Relaxed point defects in AsSb3Ga4 (I-42m)

Each is one defect in a periodic cell, named by the atoms that it adds and removes. Nearby atoms may have rearranged, and its site needn't be the most stable one. Unless it was free, the lattice is the bulk crystal's, which may come from another functional.

Ga in place of one As atom (As15Ga65Sb48, charge -2), relaxed in r2SCAN+rVV10:
128
Lattice="0 -11.985 -11.9631 -11.985 0 -11.9631 11.985 0 -11.9631" pbc="T T T"
Ga 0.004 -11.983 -35.879
Ga -1.576 -10.409 -31.384
As -2.989 -8.997 -29.914
Ga -4.418 -10.408 -28.474
Ga 1.573 -10.414 -28.474
Ga -1.578 -7.566 -28.474
Sb -5.996 -8.997 -26.916
Sb 0.001 -8.987 -26.916
Ga -7.441 -10.564 -25.372
Ga -1.422 -10.562 -25.369
Ga 4.589 -10.568 -25.369
Ga -4.577 -7.411 -25.381
Ga 1.416 -7.395 -25.37
Ga -1.425 -4.545 -25.377
Sb -8.98 -8.982 -23.894
Sb -3 -8.985 -23.926
Sb 3 -8.983 -23.937
As -0.003 -5.974 -23.925
As 5.993 -5.992 -23.922
Sb -3.002 -3 -23.898
Ga -10.604 -10.607 -22.543
Ga -4.579 -10.567 -22.489
Ga 1.429 -10.557 -22.488
Ga 7.455 -10.564 -22.484
Ga -7.408 -7.409 -22.505
Ga -1.42 -7.405 -22.489
Ga 4.574 -7.412 -22.48
Ga -4.571 -4.571 -22.507
Ga 1.419 -4.533 -22.484
Ga -1.374 -1.378 -22.547
Sb -8.999 -11.949 -20.931
Sb -11.944 -8.999 -20.932
Sb -5.998 -8.987 -20.934
Sb 0 -8.987 -20.934
Sb 6.002 -8.996 -20.943
Sb -8.985 -5.998 -20.932
Sb -2.999 -5.985 -20.933
Sb 2.988 -5.985 -20.942
Sb -5.984 -2.998 -20.933
Sb -0.039 -2.986 -20.934
Sb -2.983 -0.038 -20.936
Ga -7.571 -10.425 -19.385
Ga -1.574 -10.411 -19.379
Ga 4.422 -10.402 -19.386
Ga -10.424 -7.57 -19.383
Ga -4.41 -7.573 -19.393
Ga 1.582 -7.565 -19.386
Ga 7.573 -7.571 -19.391
Ga -7.573 -4.409 -19.391
Ga -1.559 -4.414 -19.384
Ga 4.414 -4.415 -19.391
Ga -4.411 -1.558 -19.385
Ga 1.577 -1.581 -19.419
Sb 5.993 -5.993 -17.952
Sb 0.001 -0.001 -17.958
Sb -5.995 -11.983 -17.947
Sb 0 -11.983 -17.929
As -8.984 -8.985 -17.943
As -2.994 -8.985 -17.936
As 2.995 -8.991 -17.941
Sb -5.992 -5.992 -17.946
Sb 0.002 -5.989 -17.946
As -8.987 -2.995 -17.935
As -2.999 -3 -17.943
As 2.992 -2.991 -17.949
Ga -4.419 -10.426 -16.509
Ga 1.579 -10.405 -16.474
Ga -7.569 -7.565 -16.494
Ga -1.549 -7.564 -16.505
Ga 4.421 -7.565 -16.507
Ga -10.432 -4.418 -16.509
Ga -4.417 -4.417 -16.494
Ga 1.579 -4.419 -16.508
Ga 7.565 -4.419 -16.509
Ga -1.571 -1.572 -16.511
Ga 4.42 -1.577 -16.511
Ga -7.566 -1.55 -16.507
Sb -2.993 -11.952 -14.956
Sb -5.981 -8.983 -14.951
Sb -0.027 -8.99 -14.951
Sb -8.985 -5.977 -14.952
Sb -2.998 -6.005 -14.951
Sb 2.992 -5.995 -14.954
Sb 8.991 -5.991 -14.956
Sb -11.958 -2.993 -14.956
Sb -6.005 -2.998 -14.951
Sb 0 -2.997 -14.951
Sb 5.996 -2.99 -14.954
Sb -8.993 -0.029 -14.952
Sb -2.997 -0.002 -14.953
Sb 3 0.001 -14.953
Ga -1.358 -10.626 -13.365
Ga -4.567 -7.416 -13.373
Ga 1.426 -7.441 -13.408
Ga -7.417 -4.566 -13.373
Ga -1.414 -4.589 -13.405
Ga 4.577 -4.575 -13.417
Ga -10.628 -1.362 -13.367
Ga -4.587 -1.417 -13.405
Ga 1.424 -1.422 -13.405
Ga 7.442 -1.419 -13.414
Sb -2.981 -9.002 -12.003
As 0.004 -6.01 -11.958
As 5.995 -5.991 -11.968
Sb -9.003 -2.983 -12.003
Sb -3 -3.002 -11.972
Sb 3.001 -3 -11.961
As -6.01 -0.001 -11.958
As 0.001 0 -11.96
As 6.011 -0.001 -11.961
Ga -1.417 -7.453 -10.519
Ga -4.572 -4.573 -10.516
Ga 1.422 -4.579 -10.524
Ga -7.454 -1.422 -10.52
Ga -1.427 -1.428 -10.525
Ga 4.582 -1.418 -10.525
Sb -2.988 -6.001 -8.979
Sb -6.001 -2.99 -8.979
Sb 0.002 -2.997 -8.97
Sb -2.997 0 -8.97
Sb 2.999 0 -8.97
Ga -1.582 -4.42 -7.423
Ga -4.422 -1.581 -7.423
Ga 1.574 -1.572 -7.415
Sb 0 -5.995 -5.984
As -2.994 -2.993 -5.979
Sb 5.996 0 -5.985
Ga -1.58 -1.576 -4.513
